Relaxed structures from a DFT study of F on O's site in amorphous In-Ga-Zn oxide (In:Ga:Zn = 5:1:6)

They can include metastable forms and reference structures, such as a clean host or a free molecule. Learned potentials proposed many of the starting structures, and made any amorphous part.

A periodic cell (FGa6In30O89Zn36, charge +1), relaxed in r2SCAN:
162
Lattice="12.7547 0 0 0 12.7547 0 0 0 12.7547" pbc="T T T"
Zn 2.673 8.559 0.035
Zn 12.466 8.399 0.088
In 1.334 11.634 0.058
O 7.27 0.877 0.153
O 2.045 1.052 0.259
In 8.79 2.419 0.269
Zn 4.88 10.154 0.296
O 0.882 4.39 0.393
Zn 10.236 6.069 0.518
O 6.942 3.485 0.563
Zn 9.762 9.461 0.622
In 11.795 3.465 0.766
O 3.25 11.297 1.075
In 6.346 5.274 1.386
O 6.921 7.37 1.472
O 9.17 11.173 1.493
Zn 3.061 4.528 1.584
O 9.949 7.733 1.632
O 12.717 12.098 1.638
O 4.732 1.185 1.654
Zn 0.572 5.785 1.722
O 3.536 8.44 1.732
O 6.204 10.069 1.704
O 0.367 7.742 1.757
In 10.606 0.309 1.966
O 12.037 1.993 2.136
In 6.754 1.067 2.162
In 1.211 1.284 2.164
O 11.517 5.172 2.189
O 8.903 1.742 2.313
O 4.761 4.8 2.653
O 8.087 5.061 2.677
In 5.349 8.461 2.74
O 2.344 2.919 2.761
Zn 7.799 10.462 2.825
O 2.132 5.729 2.86
Ga 2.991 11.074 2.871
In 8.389 7.083 3.07
In 11.513 7.809 3.136
In 2.031 7.866 3.194
In 4.38 2.624 3.35
O 1.655 9.951 3.461
O 7.225 12.23 3.498
O 6.425 2.522 3.628
In 12.68 11.238 3.578
O 1.904 12.579 3.562
O 11.209 9.755 3.66
In 8.339 3.27 3.751
O 10.774 12.553 3.929
Ga 11.263 4.872 4.032
O 6.281 6.999 4.045
O 4.395 10.644 3.972
O 8.19 8.985 4.112
Zn 1.728 4.153 4.175
O 10.245 6.521 4.29
Zn 8.771 0.089 4.548
O 3.734 7.805 4.466
O 10.197 3.543 4.559
In 4.539 5.801 4.605
O 0.358 7.592 4.593
Zn 5.554 12.147 4.551
O 4.289 0.981 4.714
O 0.102 4.7 4.948
O 3.569 4.008 4.996
Zn 9.733 9.875 4.984
Ga 2.616 0.391 5.196
O 8.388 1.755 5.488
Zn 12.704 9.209 5.646
In 3.527 9.612 5.682
O 12.721 11.233 5.74
In 6.644 7.816 5.913
Zn 11.103 12.272 5.87
O 1.809 1.821 5.985
O 9.256 11.51 5.967
Zn 0.488 6.279 6.071
Zn 10.108 2.431 6.181
Zn 10.097 7.065 6.19
O 10.833 8.892 6.314
O 5.552 9.475 6.338
O 6.236 12.463 6.342
O 2.983 11.71 6.357
Zn 3.432 2.818 6.525
O 1.689 9.214 6.641
O 5.103 6.384 6.681
In 6.698 1.755 6.802
O 11.273 1.101 6.928
O 6.586 3.819 6.889
O 8.239 6.876 6.857
O 11.575 6.274 7.131
Zn 7.859 11.773 7.249
Zn 0.37 1.793 7.251
Zn 8.201 4.818 7.284
Zn 1.261 11.212 7.328
Zn 4.519 12.435 7.334
O 9.803 3.854 7.446
O 1.735 6.465 7.626
O 4.636 1.59 7.729
Zn 3.581 7.088 7.759
Ga 11.295 4.739 8.002
O 3.475 3.883 8.125
O 0.052 3.565 8.219
Zn 10.926 9.014 8.179
O 0.615 0.096 8.325
In 5.476 4.883 8.326
Zn 1.125 8.286 8.308
Zn 5.714 9.762 8.254
O 7.541 0.737 8.51
Zn 1.76 4.685 8.583
O 3.998 8.818 8.643
Zn 11.397 12.638 8.555
O 7.397 10.584 8.68
Zn 7.976 7.234 8.917
O 4.747 11.434 8.967
O 7.597 5.335 9.14
O 1.388 10.254 9.147
O 10.809 10.857 9.143
Ga 4.035 2.358 9.342
O 9.549 8.264 9.364
O 12.298 8.269 9.424
O 4.303 6.258 9.466
O 10.8 1.287 9.846
Zn 8.854 1.157 9.864
Zn 11.881 3.053 9.917
O 10.936 4.79 9.853
Zn 1.597 0.189 9.956
O 2.387 1.947 10.034
In 3.275 10.325 10.021
In 6.337 12.324 9.985
O 5.132 3.714 10.135
O 6.782 8.203 10.088
In 8.882 10.134 10.111
Zn 4.922 7.898 10.237
O 1.857 4.715 10.533
In 12.449 10.162 10.451
In 8.993 4.683 10.64
Zn 10.772 7.478 10.701
O 5.04 1.175 10.761
O 8.361 12.118 10.782
O 8.217 2.734 10.895
O 2.763 11.971 11.195
O 12.72 12.185 11.225
In 3.953 5.27 11.264
Ga 11.55 0.797 11.486
Zn 0.608 5.679 11.523
O 12.51 2.414 11.646
In 6.15 2.694 11.641
O 4.109 9.1 11.563
O 9.008 6.505 11.705
In 1.889 2.886 11.846
O 11.041 9.344 11.877
O 5.686 11.58 11.983
O 11.883 6.634 12.1
In 7.235 7.613 12.097
O 8.207 9.554 12.097
O 5.678 6.082 12.212
F 2.425 6.675 12.246
O 1.13 9.601 12.171
In 4.122 0.28 12.604
O 3.671 3.75 12.668
O 10.02 4.111 12.69
In 7.7 11.572 12.743
O 10.283 0.884 12.751

A periodic cell (FGa6In30O89Zn36, charge +1), relaxed in HSE06:
162
Lattice="12.7547 0 0 0 12.7547 0 0 0 12.7547" pbc="T T T"
O 10.296 0.889 0.007
Zn 2.682 8.565 0.035
O 7.301 0.898 0.148
Zn 12.475 8.399 0.094
In 1.345 11.637 0.064
O 2.052 1.056 0.26
In 8.806 2.434 0.268
Zn 4.89 10.183 0.307
O 0.88 4.4 0.394
O 6.972 3.524 0.494
Zn 10.254 6.074 0.507
Zn 9.745 9.454 0.61
In 11.811 3.473 0.765
O 3.247 11.305 1.087
In 6.348 5.258 1.379
O 6.933 7.341 1.459
O 9.134 11.157 1.48
O 4.75 1.195 1.629
Zn 3.056 4.539 1.591
O 9.952 7.73 1.638
O 12.73 12.11 1.642
Zn 0.56 5.786 1.742
O 3.51 8.397 1.743
O 6.152 10.011 1.749
O 0.345 7.738 1.775
In 10.629 0.36 1.974
In 6.76 1.067 2.141
O 12.068 2.003 2.122
In 1.232 1.283 2.159
O 11.514 5.155 2.189
O 8.909 1.758 2.3
O 4.761 4.816 2.644
O 8.067 5.066 2.693
In 5.334 8.372 2.69
O 2.357 2.912 2.76
Zn 7.756 10.449 2.809
O 2.123 5.734 2.872
Ga 2.978 11.082 2.878
In 8.391 7.081 3.059
In 11.504 7.816 3.147
In 2.013 7.87 3.205
In 4.388 2.631 3.337
O 1.634 9.957 3.429
O 7.203 12.238 3.475
O 6.43 2.546 3.558
In 12.675 11.238 3.564
O 1.903 12.592 3.564
In 8.339 3.271 3.736
O 11.224 9.753 3.677
O 10.754 12.548 3.904
Ga 11.258 4.867 4.03
O 6.259 6.992 4.042
O 4.35 10.692 4.012
O 8.198 8.969 4.09
Zn 1.731 4.147 4.173
O 10.248 6.518 4.283
Zn 8.743 0.084 4.543
O 10.189 3.534 4.537
O 3.713 7.801 4.473
In 4.515 5.806 4.597
O 0.351 7.6 4.598
Zn 5.543 12.175 4.551
O 4.287 1.014 4.712
O 0.099 4.705 4.937
O 3.58 4.011 4.986
Zn 9.725 9.863 4.984
Ga 2.624 0.399 5.192
O 8.361 1.759 5.479
Zn 12.696 9.226 5.635
In 3.526 9.619 5.674
O 12.718 11.247 5.718
Zn 11.095 12.28 5.842
In 6.612 7.78 5.912
O 1.817 1.823 5.986
O 9.245 11.509 5.953
Zn 0.471 6.281 6.076
Zn 10.093 2.426 6.167
Zn 10.091 7.065 6.188
O 10.827 8.89 6.324
O 6.233 12.468 6.346
O 5.528 9.427 6.364
O 2.987 11.731 6.363
Zn 3.446 2.815 6.518
O 1.694 9.24 6.637
O 5.096 6.355 6.674
In 6.71 1.743 6.835
O 11.265 1.093 6.92
O 6.587 3.794 6.927
O 8.219 6.879 6.853
O 11.561 6.261 7.133
Zn 0.365 1.789 7.239
Zn 7.848 11.752 7.245
Zn 8.195 4.814 7.3
Zn 1.267 11.224 7.319
Zn 4.521 12.434 7.349
O 9.805 3.857 7.419
O 1.736 6.475 7.632
O 4.646 1.586 7.744
Zn 3.594 7.072 7.774
Ga 11.291 4.726 7.998
O 3.48 3.871 8.128
O 0.048 3.563 8.218
Zn 10.922 9.031 8.189
O 0.621 0.101 8.328
In 5.474 4.866 8.333
Zn 1.149 8.306 8.313
Zn 5.7 9.745 8.272
O 7.541 0.723 8.522
Zn 1.765 4.689 8.586
Zn 11.413 12.644 8.564
O 3.98 8.801 8.686
O 7.393 10.574 8.687
Zn 7.976 7.231 8.921
O 4.751 11.425 8.984
O 7.605 5.329 9.151
O 1.397 10.274 9.165
O 10.808 10.863 9.162
Ga 4.037 2.359 9.344
O 9.544 8.271 9.371
O 12.308 8.298 9.419
O 4.321 6.235 9.473
O 10.921 4.766 9.841
Zn 8.864 1.151 9.866
O 10.811 1.277 9.862
Zn 11.881 3.048 9.919
Zn 1.599 0.188 9.967
In 3.276 10.326 10.035
In 6.338 12.312 9.988
O 2.412 1.935 10.062
O 5.142 3.698 10.141
O 6.768 8.18 10.094
In 8.875 10.129 10.106
Zn 4.908 7.885 10.266
O 1.865 4.703 10.534
In 12.454 10.17 10.459
In 9.001 4.686 10.642
Zn 10.789 7.51 10.702
O 5.063 1.165 10.77
O 8.359 12.111 10.769
O 8.247 2.737 10.886
O 2.776 11.969 11.209
O 12.728 12.186 11.239
In 3.966 5.252 11.263
Ga 11.565 0.802 11.499
Zn 0.631 5.684 11.534
In 6.197 2.671 11.606
O 4.115 9.125 11.577
O 12.522 2.416 11.65
O 9.002 6.49 11.709
In 1.893 2.892 11.849
O 11.05 9.348 11.882
O 5.717 11.603 12.011
O 11.89 6.641 12.088
In 7.241 7.597 12.087
O 8.194 9.552 12.08
O 5.651 6.109 12.224
F 2.422 6.699 12.197
O 1.129 9.615 12.186
In 4.123 0.287 12.601
O 3.647 3.768 12.67
O 10.043 4.101 12.69
In 7.737 11.597 12.72

A periodic cell (FGa6In30O89Zn36, charge -1), relaxed in r2SCAN:
162
Lattice="12.7547 0 0 0 12.7547 0 0 0 12.7547" pbc="T T T"
O 10.271 0.904 0.028
O 9.852 4.069 0.031
Zn 12.625 8.403 0.034
In 1.312 11.637 0.04
In 7.547 11.319 0.059
O 2.015 1.166 0.234
In 8.607 2.292 0.235
O 0.659 4.355 0.199
O 7.364 0.573 0.326
Zn 4.645 10.181 0.42
Zn 10.296 6.063 0.586
Zn 9.831 9.466 0.655
O 6.654 3.07 0.844
In 11.652 3.368 0.76
F 4.721 6.433 0.864
O 3.153 11.442 1.111
In 6.564 5.088 1.444
O 7.105 7.225 1.404
Zn 3.393 4.789 1.478
Zn 0.566 5.803 1.455
O 3.447 8.694 1.579
O 9.136 11.064 1.576
O 12.701 12.083 1.623
O 9.965 7.738 1.7
O 6.2 9.902 1.654
O 0.358 7.766 1.757
O 4.631 1.087 1.89
In 10.522 0.269 1.983
In 6.703 1.086 2.19
In 1.216 1.368 2.158
O 12.006 1.964 2.167
O 11.534 5.156 2.159
O 8.902 1.741 2.353
In 5.309 8.083 2.355
O 2.158 5.8 2.603
O 2.385 3.006 2.658
O 4.92 4.699 2.768
O 8.192 4.992 2.787
Zn 7.679 10.414 2.888
Ga 2.933 11.175 2.889
In 8.443 7.051 3.121
In 2.036 7.913 3.089
In 11.549 7.81 3.153
In 4.374 2.666 3.404
O 1.669 9.992 3.548
O 7.186 12.202 3.539
In 12.662 11.296 3.594
O 1.822 12.655 3.594
O 11.258 9.747 3.74
O 6.428 2.412 3.813
In 8.351 3.183 3.847
O 10.77 12.539 3.946
Zn 1.749 4.311 3.965
Ga 11.274 4.856 3.998
O 6.322 6.995 3.985
O 4.313 10.867 4.003
O 8.195 8.963 4.221
O 10.284 6.519 4.309
O 3.766 7.786 4.299
Zn 8.7 0.069 4.603
O 10.217 3.56 4.638
O 0.411 7.603 4.575
Zn 5.499 12.294 4.571
In 4.631 5.819 4.684
O 4.204 1.112 4.851
O 0.147 4.752 4.86
O 3.486 4.122 4.989
Zn 9.76 9.896 5.035
Ga 2.558 0.404 5.244
In 3.48 9.634 5.535
O 8.41 1.732 5.594
Zn 12.731 9.232 5.616
In 6.732 8.027 5.774
O 12.718 11.27 5.776
Zn 11.074 12.279 5.885
O 1.729 1.836 5.995
Zn 0.484 6.287 6.046
O 9.24 11.521 6.005
Zn 10.109 7.073 6.207
Zn 10.104 2.46 6.265
O 10.877 8.884 6.334
O 5.455 9.524 6.262
Zn 3.369 2.841 6.449
O 2.956 11.741 6.406
O 6.207 12.52 6.358
O 1.713 9.219 6.616
O 5.113 6.502 6.709
In 6.631 1.817 6.837
O 6.544 3.894 6.785
O 8.223 6.929 6.778
O 11.235 1.088 6.972
O 11.575 6.245 7.148
Zn 8.165 4.858 7.248
Zn 0.325 1.77 7.252
Zn 7.781 11.785 7.293
Zn 1.261 11.223 7.353
Zn 4.506 12.439 7.375
O 9.75 3.868 7.538
O 1.724 6.513 7.604
O 4.541 1.597 7.71
Zn 3.572 7.151 7.806
O 3.386 3.96 8.036
Ga 11.238 4.76 8.079
O 12.709 3.534 8.183
Zn 10.908 9.042 8.197
Zn 5.693 9.84 8.179
In 5.464 5.002 8.297
Zn 1.12 8.321 8.299
O 7.563 10.169 8.29
O 0.574 0.108 8.373
Zn 1.664 4.692 8.469
O 7.413 0.712 8.554
Zn 11.35 12.596 8.56
O 4.053 8.864 8.682
Zn 7.993 7.307 8.823
O 4.853 11.494 9.046
O 7.624 5.414 9.081
O 1.426 10.255 9.134
Ga 3.957 2.507 9.238
O 10.779 10.849 9.176
O 9.557 8.285 9.367
O 12.3 8.285 9.433
O 4.217 6.24 9.581
O 5.391 3.536 9.72
Zn 11.75 2.876 9.804
Zn 8.704 1.164 9.915
O 10.657 1.189 9.86
Zn 1.598 0.259 9.97
O 2.36 2.044 9.995
O 10.951 4.723 9.974
In 8.732 10.121 10.027
In 3.309 10.373 10.071
Zn 4.961 7.907 10.225
O 6.824 8.111 10.183
In 6.136 12.644 10.255
O 1.479 4.771 10.402
In 12.473 10.175 10.441
In 8.752 4.736 10.806
Zn 10.746 7.638 10.813
O 8.129 12.021 10.75
O 8.089 2.72 10.958
O 4.968 1.43 11.104
Zn 12.569 5.305 11.129
O 2.744 12.042 11.188
O 12.695 12.178 11.224
In 3 5.939 11.344
Ga 11.489 0.75 11.489
O 12.442 2.358 11.559
O 4.154 9.121 11.551
In 5.827 3.358 11.688
O 9.272 6.592 11.678
In 1.832 2.971 11.803
O 11.136 9.377 11.948
O 6.864 5.29 12.023
In 7.427 7.473 12.081
O 8.291 9.478 12.075
O 1.231 9.614 12.086
O 5.518 11.592 12.087
O 11.899 6.67 12.201
O 3.653 4.087 12.38
Zn 2.697 8.228 12.551
In 4.088 0.398 12.738

A periodic cell (FGa6In30O89Zn36, charge -1), relaxed in HSE06:
162
Lattice="12.7547 0 0 0 12.7547 0 0 0 12.7547" pbc="T T T"
O 10.294 0.913 0.04
O 9.872 4.055 0.036
Zn 12.622 8.402 0.047
In 7.563 11.322 0.046
In 1.327 11.63 0.049
O 2.031 1.17 0.236
In 8.621 2.293 0.233
O 0.664 4.355 0.193
O 7.412 0.568 0.346
Zn 4.649 10.212 0.412
Zn 10.32 6.065 0.574
Zn 9.815 9.457 0.641
O 6.675 3.07 0.828
In 11.669 3.376 0.761
F 4.761 6.434 0.804
O 3.16 11.436 1.128
In 6.575 5.071 1.441
O 7.143 7.205 1.372
Zn 3.392 4.785 1.472
Zn 0.568 5.804 1.458
O 3.46 8.647 1.634
O 6.199 9.891 1.626
O 9.103 11.034 1.562
O 12.723 12.1 1.623
O 9.973 7.73 1.7
O 0.351 7.758 1.773
O 4.65 1.105 1.869
In 10.556 0.34 1.994
In 6.71 1.088 2.175
In 1.243 1.356 2.155
O 12.047 1.979 2.156
O 11.538 5.143 2.155
O 8.919 1.765 2.349
In 5.356 8.062 2.251
O 2.16 5.8 2.601
O 2.396 2.99 2.659
O 4.918 4.711 2.746
O 8.148 5.014 2.833
Zn 7.669 10.413 2.871
Ga 2.914 11.155 2.902
In 8.45 7.058 3.105
In 2.019 7.906 3.123
In 11.544 7.822 3.156
In 4.387 2.673 3.39
O 1.62 9.989 3.494
O 7.16 12.202 3.526
In 12.646 11.291 3.575
O 1.828 12.653 3.593
O 11.245 9.749 3.738
O 6.437 2.426 3.765
In 8.351 3.185 3.839
O 6.225 7.047 3.938
O 10.759 12.534 3.917
Zn 1.754 4.302 3.959
Ga 11.276 4.858 3.993
O 4.273 10.856 4.04
O 8.178 8.933 4.21
O 10.285 6.52 4.293
O 3.602 7.746 4.475
Zn 8.666 0.07 4.598
O 10.212 3.563 4.62
O 0.377 7.618 4.584
Zn 5.482 12.294 4.572
In 4.572 5.849 4.668
O 4.203 1.123 4.834
O 0.149 4.763 4.847
O 3.501 4.121 4.968
Zn 9.744 9.882 5.034
Ga 2.566 0.404 5.235
O 8.394 1.737 5.586
Zn 12.711 9.255 5.611
In 3.474 9.622 5.577
O 12.705 11.287 5.748
In 6.702 7.992 5.751
Zn 11.062 12.295 5.855
O 1.738 1.829 5.994
Zn 0.47 6.298 6.046
O 9.227 11.522 5.984
Zn 10.105 7.073 6.196
Zn 10.095 2.461 6.253
O 10.859 8.887 6.344
O 5.452 9.487 6.282
Zn 3.381 2.839 6.43
O 2.959 11.758 6.413
O 6.205 12.526 6.36
O 1.683 9.267 6.634
O 5.133 6.466 6.702
O 6.555 3.863 6.834
O 8.205 6.931 6.761
In 6.647 1.804 6.872
O 11.23 1.084 6.965
O 11.562 6.237 7.148
Zn 0.325 1.767 7.239
Zn 8.166 4.854 7.26
Zn 1.258 11.236 7.348
Zn 7.775 11.769 7.287
Zn 4.506 12.449 7.386
O 9.759 3.871 7.523
O 1.725 6.531 7.606
O 4.551 1.605 7.715
Zn 3.592 7.126 7.796
O 3.38 3.958 8.02
Ga 11.241 4.752 8.077
O 12.709 3.532 8.181
Zn 10.903 9.054 8.207
Zn 5.686 9.834 8.192
In 5.478 4.992 8.307
Zn 1.134 8.339 8.311
O 7.552 10.186 8.328
O 0.58 0.115 8.38
Zn 1.666 4.707 8.467
O 7.414 0.705 8.568
Zn 11.365 12.609 8.572
O 4.035 8.858 8.694
Zn 7.989 7.311 8.821
O 7.639 5.412 9.088
O 4.849 11.495 9.059
Ga 3.943 2.528 9.218
O 1.431 10.276 9.164
O 10.785 10.859 9.192
O 9.544 8.299 9.371
O 12.302 8.31 9.433
O 4.215 6.225 9.574
O 5.361 3.548 9.74
Zn 11.753 2.872 9.806
Zn 8.708 1.156 9.931
O 10.666 1.184 9.878
Zn 1.602 0.258 9.986
O 2.386 2.034 10.021
O 10.955 4.712 9.968
In 8.751 10.141 10.027
In 3.308 10.376 10.079
Zn 4.929 7.901 10.238
O 6.794 8.063 10.189
In 6.135 12.637 10.259
O 1.486 4.767 10.401
In 12.479 10.179 10.455
In 8.758 4.731 10.808
Zn 10.752 7.653 10.809
O 8.124 12.024 10.752
O 8.109 2.725 10.963
O 5.01 1.423 11.131
Zn 12.572 5.295 11.129
O 2.754 12.036 11.205
O 12.704 12.175 11.241
In 3.001 5.925 11.336
Ga 11.509 0.754 11.5
O 12.459 2.358 11.559
O 4.143 9.138 11.563
In 5.845 3.349 11.685
O 9.288 6.578 11.665
In 1.842 2.972 11.809
O 11.143 9.379 11.95
O 6.892 5.27 12.026
O 8.285 9.475 12.043
In 7.452 7.453 12.053
O 1.228 9.615 12.112
O 5.539 11.612 12.097
O 11.911 6.673 12.19
O 3.646 4.087 12.375
Zn 2.709 8.229 12.579
In 4.093 0.406 12.737
